Relaxed surfaces of HfSnF6 (R-3)

Miller indices refer to the conventional cell with roughly a = 5.8 Å, c = 15.2 Å. A slab's termination, or an adsorbate's site, needn't be the most stable one. Unless it was free, the lattice is the bulk crystal's, which may come from another functional.

A (01-12) slab (18 F, 3 Hf and 3 Sn atoms), relaxed in r2SCAN with the first 8 atoms held:
24
Lattice="5.9542 0 0 0 6.1802 0 0 0 27.4522" pbc="T T F"
F 3.471 3.659 11.785
F 1.38 2.596 13.373
F 1.874 5.392 13.368
Sn 0 0.666 13.726
Hf 2.977 3.756 13.726
F 4.08 2.12 14.084
F 4.574 4.916 14.079
F 2.483 3.853 15.667
F 0.524 0.475 7.863
F 4.625 5.127 9.407
F 4.683 1.973 9.527
Sn 3.016 3.55 9.602
Hf 0.06 0.437 9.72
F 1.417 5.204 10.21
F 1.424 1.782 10.309
F 5.212 0.331 11.582
F 0.742 1.001 15.87
F 4.53 5.729 17.143
F 4.537 2.307 17.242
Hf 5.894 0.895 17.732
Sn 2.938 3.961 17.85
F 1.272 5.538 17.926
F 1.329 2.385 18.046
F 5.43 0.856 19.589

A (11-26) slab (36 F, 6 Hf and 6 Sn atoms), relaxed in r2SCAN with the first 18 atoms held:
48
Lattice="8.5818 0 0 -4.1311 9.4494 0 0 0 28.5661" pbc="T T F"
F 1.052 0.285 11.922
F 4.677 0.343 12.755
F 3.146 2.693 13.153
Sn 0.799 2.225 13.311
Hf 5.09 2.225 13.311
F 1.231 6.55 13.334
F 4.817 7.35 13.288
F 7.033 1.757 13.469
F 5.503 4.107 13.867
F 0.546 4.165 14.699
F -0.985 6.515 15.097
F 4.817 1.722 15.233
F 1.231 0.922 15.278
Hf 0.959 6.047 15.255
Sn 5.25 6.047 15.255
F 2.902 5.579 15.413
F 1.371 7.929 15.811
F 4.997 7.987 16.644
F 1.009 3.125 8.204
F 0.794 6.004 8.859
F -1.4 4.114 9.456
Sn 4.998 4.205 9.674
Hf 0.664 4.261 9.694
F -1.674 7.898 10.085
F 2.583 4.361 10.311
F 3.874 7.905 10.497
F 0.408 2.845 11.124
F 5.41 5.731 11.061
F 5.28 2.887 11.347
F 0.043 5.495 11.301
Sn 0.547 7.566 11.401
Hf -3.065 7.808 11.481
F -1.248 7.559 12.531
F 7.297 0.713 16.035
Hf 0.532 0.464 17.085
Sn 5.501 0.706 17.165
F 0.769 5.385 17.219
F 6.005 2.777 17.265
F 5.641 5.427 17.442
F 0.639 2.542 17.505
F 2.175 0.367 18.069
F 3.465 3.911 18.255
F 7.722 0.374 18.482
Hf 5.384 4.011 18.872
Sn 1.05 4.067 18.892
F -1.133 4.158 19.11
F 5.255 2.268 19.707
F 5.04 5.147 20.362
